Relaxed structures: R-3m PdCoO2(0001) on P6/mmm LaGa2(0001)

9 cells of PdCoO2(0001) on 4 of LaGa2(0001), with [11-20] along [11-20]; the film is strained by +1.4% and +1.4% in the plane and −0.3% along its normal. The learned potential PET-MAD placed the film on the substrate, for up to three pairs of terminations. DFT then relaxed up to 6 Å on each side of the interface, with the rest of the substrate held and the rest of the film rigid, and the same atoms of each slab alone.

The interface (18 Co, 24 Ga, 12 La, 36 O and 18 Pd atoms), relaxed in r2SCAN+rVV10:
108
Lattice="8.5663 0 0 -4.2831 7.4186 0 0 0 35.84" pbc="T T F"
Ga 2.144 1.227 6.766
Ga 6.427 1.227 6.766
Ga 0.002 2.464 6.766
Ga 4.285 2.464 6.766
Ga 0.002 4.937 6.766
Ga 4.285 4.937 6.766
Ga -2.139 6.173 6.766
Ga 2.144 6.173 6.766
La -2.135 3.708 8.662
La 2.148 3.708 8.662
La -4.277 7.418 8.662
La 0.006 7.418 8.662
Ga 2.142 1.236 10.831
Ga 6.425 1.236 10.831
Ga 0 2.473 10.831
Ga 4.283 2.473 10.831
Ga 0 4.946 10.831
Ga 4.283 4.946 10.831
Ga -2.142 6.182 10.831
Ga 2.142 6.182 10.831
La 0.001 0.002 13.034
La 4.282 0.004 13.037
La -2.144 3.715 13.039
La 2.144 3.712 13.035
Ga 0.009 2.47 15.126
Ga 4.259 2.47 15.139
Ga -2.149 6.208 15.137
Ga 2.136 6.187 15.097
Ga 6.418 1.268 15.321
Ga -0.029 4.939 15.32
Ga 4.293 4.942 15.301
Ga 2.13 1.246 15.516
La 2.127 3.915 17.485
La 0.175 7.32 17.485
La 4.101 7.332 17.487
La -2.139 3.713 17.61
O 6.431 0.399 19.241
O 0.736 5.373 19.241
O 3.561 5.372 19.241
O -0.676 2.873 19.281
O 4.974 2.873 19.288
O -2.135 5.398 19.286
O 0.755 0.435 19.434
O 3.543 0.438 19.436
O 2.151 2.852 19.435
Co 6.431 2.055 20.295
Co -0.698 4.545 20.294
Co 4.994 4.545 20.296
Co 2.149 4.553 20.344
Co 0.732 7.006 20.345
Co 3.564 7.005 20.344
Co 0.716 2.069 20.375
Co 3.581 2.07 20.378
Co -2.135 7.006 20.377
O -2.134 3.714 21.231
O 2.148 1.242 21.318
O 5.033 1.239 21.267
O 7.832 1.238 21.266
O 0.711 3.74 21.266
O 3.587 3.742 21.267
O -0.69 6.165 21.267
O 2.148 6.188 21.256
O 4.986 6.166 21.267
Pd -0.716 1.24 23.274
Pd 2.149 1.241 23.294
Pd 5.016 1.243 23.275
Pd -2.133 3.714 23.258
Pd 0.718 3.724 23.274
Pd 3.583 3.725 23.275
Pd -0.702 6.176 23.274
Pd 2.149 6.187 23.273
Pd 4.999 6.176 23.275
O -0.707 1.242 25.266
O 2.148 1.242 25.266
O 5.004 1.242 25.266
O -2.135 3.715 25.266
O 0.72 3.715 25.266
O 3.576 3.715 25.266
O -3.563 6.188 25.266
O -0.707 6.188 25.266
O 2.148 6.188 25.266
Co 0.72 0.418 26.206
Co 3.575 0.418 26.206
Co 6.431 0.418 26.206
Co -0.708 2.891 26.206
Co 2.148 2.891 26.206
Co 5.003 2.891 26.206
Co -2.136 5.364 26.206
Co 0.72 5.364 26.206
Co 3.575 5.364 26.206
O 0.721 2.068 27.13
O 3.576 2.068 27.13
O 6.432 2.068 27.13
O -0.707 4.541 27.13
O 2.149 4.541 27.13
O 5.004 4.541 27.13
O -2.135 7.013 27.13
O 0.721 7.013 27.13
O 3.576 7.013 27.13
Pd 0.733 2.078 29.185
Pd 3.588 2.078 29.185
Pd 6.444 2.078 29.185
Pd -0.695 4.551 29.185
Pd 2.16 4.551 29.185
Pd 5.016 4.551 29.185
Pd -2.123 7.024 29.185
Pd 0.733 7.024 29.185
Pd 3.588 7.024 29.185

The strained slab of R-3m PdCoO2(0001) alone (18 Co, 36 O and 18 Pd atoms), relaxed in r2SCAN+rVV10:
72
Lattice="8.5663 0 0 -4.2831 7.4186 0 0 0 23.04" pbc="T T F"
O 0.72 0.418 6.646
O 3.575 0.418 6.646
O 6.431 0.418 6.646
O -0.708 2.891 6.646
O 2.147 2.891 6.646
O 5.003 2.891 6.646
O -2.136 5.364 6.646
O 0.72 5.364 6.646
O 3.575 5.364 6.646
Co 0.719 2.067 7.515
Co 3.574 2.067 7.515
Co 6.43 2.067 7.515
Co -0.709 4.54 7.515
Co 2.147 4.54 7.515
Co 5.002 4.54 7.515
Co -2.137 7.013 7.515
Co 0.719 7.013 7.515
Co 3.574 7.013 7.515
O -0.709 1.243 8.48
O 2.147 1.243 8.48
O 5.002 1.243 8.48
O -2.136 3.716 8.48
O 0.719 3.716 8.48
O 3.574 3.716 8.48
O -3.564 6.189 8.48
O -0.709 6.189 8.48
O 2.147 6.189 8.48
Pd -0.709 1.241 10.455
Pd 2.146 1.241 10.455
Pd 5.002 1.241 10.455
Pd -2.137 3.714 10.455
Pd 0.718 3.714 10.455
Pd 3.574 3.714 10.455
Pd -3.565 6.187 10.455
Pd -0.709 6.187 10.455
Pd 2.146 6.187 10.455
O -0.71 1.24 12.456
O 2.145 1.24 12.456
O 5.001 1.24 12.456
O -2.138 3.713 12.456
O 0.717 3.713 12.456
O 3.573 3.713 12.456
O -3.566 6.185 12.456
O -0.71 6.185 12.456
O 2.145 6.185 12.456
Co 0.717 0.416 13.396
Co 3.572 0.416 13.396
Co 6.428 0.416 13.396
Co -0.711 2.889 13.396
Co 2.145 2.889 13.396
Co 5 2.889 13.396
Co -2.139 5.361 13.396
Co 0.717 5.361 13.396
Co 3.572 5.361 13.396
O 0.718 2.065 14.32
O 3.573 2.065 14.32
O 6.429 2.065 14.32
O -0.71 4.538 14.32
O 2.146 4.538 14.32
O 5.001 4.538 14.32
O -2.138 7.011 14.32
O 0.718 7.011 14.32
O 3.573 7.011 14.32
Pd 0.73 2.076 16.375
Pd 3.585 2.076 16.375
Pd 6.44 2.076 16.375
Pd -0.698 4.549 16.375
Pd 2.157 4.549 16.375
Pd 5.013 4.549 16.375
Pd -2.126 7.022 16.375
Pd 0.729 7.022 16.375
Pd 3.585 7.022 16.375

The interface (18 Co, 24 Ga, 12 La, 36 O and 18 Pd atoms), relaxed in r2SCAN+rVV10:
108
Lattice="8.5663 0 0 -4.2831 7.4186 0 0 0 35.84" pbc="T T F"
La 0.001 0.001 6.593
La 4.284 0.001 6.593
La -2.141 3.71 6.593
La 2.142 3.71 6.593
Ga 2.144 1.233 8.501
Ga 6.427 1.233 8.501
Ga 0.003 2.468 8.528
Ga 4.286 2.468 8.528
Ga 0.002 4.942 8.501
Ga 4.286 4.942 8.501
Ga -2.138 6.178 8.528
Ga 2.145 6.178 8.528
La 0.008 0 10.841
La 4.291 0 10.841
La -2.134 3.709 10.841
La 2.149 3.709 10.841
Ga 2.142 1.236 12.987
Ga 6.425 1.236 12.987
Ga 0 2.473 12.987
Ga 4.283 2.473 12.987
Ga 0 4.946 12.987
Ga 4.283 4.946 12.987
Ga -2.142 6.182 12.987
Ga 2.142 6.182 12.987
La 4.292 0.004 15.243
La 6.426 3.699 15.243
La 8.557 0.005 15.276
La 2.142 3.709 15.294
Ga 6.421 1.239 17.046
Ga -2.141 6.182 17.004
Ga 2.151 1.183 17.5
Ga 4.326 2.447 17.504
Ga -0.03 2.461 17.504
Ga -0.069 4.984 17.518
Ga 4.335 4.963 17.503
Ga 2.136 6.215 17.507
Pd 2.146 3.704 18.719
Pd 6.447 1.217 19.422
Pd -2.151 6.182 19.396
Pd 0.73 1.246 19.526
Pd 3.576 1.241 19.523
Pd -0.699 3.71 19.53
Pd 4.992 3.694 19.524
Pd 0.716 6.161 19.531
Pd 3.565 6.155 19.528
O 0.716 1.219 21.613
O 3.583 1.217 21.614
O 6.433 1.224 21.607
O -0.717 3.695 21.616
O 2.149 3.698 21.58
O 5.014 3.697 21.614
O -2.133 6.17 21.596
O 0.719 6.181 21.617
O 3.579 6.178 21.614
Co 2.15 0.393 22.548
Co 0.735 2.881 22.537
Co 3.564 2.881 22.536
Co -0.712 5.35 22.549
Co 2.149 5.331 22.538
Co 5.011 5.349 22.548
Co 5.008 0.404 22.557
Co 7.856 0.403 22.554
Co 6.432 2.869 22.557
O -0.702 2.05 23.494
O 2.15 2.052 23.486
O 5 2.052 23.495
O -2.134 4.524 23.494
O 0.724 4.52 23.486
O 3.575 4.52 23.486
O -3.559 6.994 23.493
O -0.708 6.994 23.494
O 2.151 6.991 23.495
Pd -0.706 2.051 25.481
Pd 2.149 2.051 25.481
Pd 5.005 2.051 25.481
Pd -2.134 4.524 25.481
Pd 0.722 4.524 25.481
Pd 3.577 4.524 25.481
Pd -3.562 6.996 25.481
Pd -0.706 6.996 25.481
Pd 2.149 6.996 25.481
O -0.708 2.054 27.445
O 2.148 2.054 27.445
O 5.003 2.054 27.445
O -2.135 4.527 27.445
O 0.72 4.527 27.445
O 3.576 4.527 27.445
O -3.563 7 27.445
O -0.708 7 27.445
O 2.148 7 27.445
Co 0.72 1.232 28.413
Co 3.575 1.232 28.413
Co 6.43 1.232 28.413
Co -0.708 3.705 28.413
Co 2.147 3.705 28.413
Co 5.003 3.705 28.413
Co -2.136 6.178 28.413
Co 0.72 6.178 28.413
Co 3.575 6.178 28.413
O 2.148 0.408 29.263
O 5.004 0.408 29.263
O 7.859 0.408 29.263
O 0.72 2.881 29.263
O 3.576 2.881 29.263
O 6.431 2.881 29.263
O -0.707 5.354 29.263
O 2.148 5.354 29.263
O 5.004 5.354 29.263

The strained slab of R-3m PdCoO2(0001) alone (18 Co, 36 O and 18 Pd atoms), relaxed in r2SCAN+rVV10:
72
Lattice="8.5663 0 0 -4.2831 7.4186 0 0 0 23.04" pbc="T T F"
Pd 0.72 1.235 6.665
Pd 3.575 1.235 6.665
Pd 6.431 1.235 6.665
Pd -0.708 3.708 6.665
Pd 2.147 3.708 6.665
Pd 5.003 3.708 6.665
Pd -2.136 6.181 6.665
Pd 0.72 6.181 6.665
Pd 3.575 6.181 6.665
O 0.718 1.223 8.703
O 3.574 1.223 8.703
O 6.429 1.223 8.703
O -0.709 3.696 8.703
O 2.146 3.696 8.703
O 5.002 3.696 8.703
O -2.137 6.169 8.703
O 0.718 6.169 8.703
O 3.574 6.169 8.703
Co 2.146 0.399 9.644
Co 5.001 0.399 9.644
Co 7.857 0.399 9.644
Co 0.718 2.872 9.645
Co 3.573 2.872 9.645
Co 6.429 2.872 9.645
Co -0.71 5.345 9.644
Co 2.146 5.345 9.644
Co 5.001 5.345 9.645
O -0.711 2.048 10.59
O 2.145 2.048 10.59
O 5 2.048 10.59
O -2.138 4.521 10.59
O 0.717 4.521 10.59
O 3.573 4.521 10.59
O -3.566 6.994 10.59
O -0.71 6.994 10.59
O 2.145 6.994 10.59
Pd -0.713 2.049 12.589
Pd 2.143 2.049 12.589
Pd 4.998 2.049 12.589
Pd -2.141 4.521 12.589
Pd 0.715 4.521 12.589
Pd 3.57 4.521 12.589
Pd -3.568 6.994 12.589
Pd -0.713 6.994 12.589
Pd 2.143 6.994 12.589
O -0.715 2.052 14.554
O 2.141 2.052 14.554
O 4.996 2.052 14.554
O -2.142 4.525 14.554
O 0.713 4.525 14.554
O 3.569 4.525 14.554
O -3.57 6.998 14.554
O -0.715 6.998 14.554
O 2.141 6.998 14.554
Co 0.713 1.23 15.522
Co 3.568 1.23 15.522
Co 6.423 1.23 15.522
Co -0.715 3.703 15.522
Co 2.14 3.703 15.522
Co 4.996 3.703 15.522
Co -2.143 6.175 15.522
Co 0.713 6.175 15.522
Co 3.568 6.175 15.522
O 2.141 0.406 16.372
O 4.997 0.406 16.372
O 7.852 0.406 16.372
O 0.714 2.879 16.372
O 3.569 2.879 16.372
O 6.424 2.879 16.372
O -0.714 5.352 16.372
O 2.141 5.352 16.372
O 4.997 5.352 16.372

The interface (18 Co, 24 Ga, 12 La, 36 O and 18 Pd atoms), relaxed in r2SCAN+rVV10:
108
Lattice="8.5663 0 0 -4.2831 7.4186 0 0 0 35.84" pbc="T T F"
Ga 2.144 1.227 6.553
Ga 6.427 1.227 6.553
Ga 0.002 2.464 6.553
Ga 4.285 2.464 6.553
Ga 0.002 4.937 6.553
Ga 4.285 4.937 6.553
Ga -2.139 6.173 6.553
Ga 2.144 6.173 6.553
La -2.135 3.708 8.45
La 2.148 3.708 8.45
La -4.277 7.418 8.45
La 0.006 7.418 8.45
Ga 2.142 1.236 10.618
Ga 6.425 1.236 10.618
Ga 0 2.473 10.618
Ga 4.283 2.473 10.618
Ga 0 4.946 10.618
Ga 4.283 4.946 10.618
Ga -2.142 6.182 10.618
Ga 2.142 6.182 10.618
La -2.141 3.708 12.831
La 2.146 3.7 12.838
La -4.278 7.416 12.857
La -0.001 7.412 12.86
Ga 2.145 1.23 15.038
Ga 6.432 1.248 15.015
Ga 0.02 2.463 15.034
Ga -0.011 4.926 15.03
Ga 4.301 4.928 15.046
Ga -2.134 6.177 15.033
Ga 2.146 6.162 15.02
Ga 4.281 2.464 15.051
La 6.437 3.666 17.441
La 2.147 3.75 17.422
La 0.101 7.383 17.373
La 4.198 7.381 17.377
Pd 6.457 0.12 19.493
Pd -0.637 2.565 19.537
Pd 4.98 2.553 19.532
Pd 0.718 5.074 19.519
Pd 3.643 5.075 19.506
Pd 2.171 2.527 19.643
Pd -2.104 5.138 19.593
Pd 0.815 0.144 19.689
Pd 3.528 0.135 19.697
O 0.757 0.086 21.813
O 3.632 0.088 21.816
O 6.477 0.085 21.753
O -0.66 2.563 21.754
O 2.195 2.573 21.792
O 5.049 2.562 21.755
O -2.088 5.038 21.774
O 0.771 5.042 21.753
O 3.616 5.042 21.751
Co 0.759 1.745 22.724
Co 3.629 1.745 22.725
Co 6.477 1.74 22.696
Co -0.662 4.211 22.7
Co 2.195 4.218 22.702
Co 5.049 4.211 22.699
Co -2.089 6.679 22.735
Co 0.773 6.683 22.711
Co 3.615 6.683 22.71
O 6.477 3.386 23.649
O 2.194 0.919 23.668
O 5.06 0.917 23.657
O 7.896 0.916 23.657
O 0.765 3.396 23.654
O 3.624 3.397 23.654
O -0.654 5.853 23.66
O 2.194 5.859 23.652
O 5.042 5.853 23.659
Pd 2.195 0.916 25.648
Pd 5.05 0.916 25.648
Pd 7.905 0.916 25.648
Pd 0.767 3.389 25.648
Pd 3.622 3.389 25.648
Pd 6.478 3.389 25.648
Pd -0.661 5.861 25.648
Pd 2.195 5.861 25.648
Pd 5.05 5.861 25.648
O 2.193 0.92 27.613
O 5.048 0.92 27.613
O 7.904 0.92 27.613
O 0.765 3.392 27.613
O 3.621 3.392 27.613
O 6.476 3.392 27.613
O -0.662 5.865 27.613
O 2.193 5.865 27.613
O 5.049 5.865 27.613
Co 0.765 0.097 28.581
Co 3.62 0.097 28.581
Co 6.476 0.097 28.581
Co -0.663 2.57 28.581
Co 2.192 2.57 28.581
Co 5.048 2.57 28.581
Co -2.091 5.043 28.581
Co 0.765 5.043 28.581
Co 3.62 5.043 28.581
O 0.766 1.746 29.43
O 3.621 1.746 29.43
O 6.477 1.746 29.43
O -0.662 4.219 29.43
O 2.193 4.219 29.43
O 5.049 4.219 29.43
O -2.09 6.692 29.43
O 0.766 6.692 29.43
O 3.621 6.692 29.43
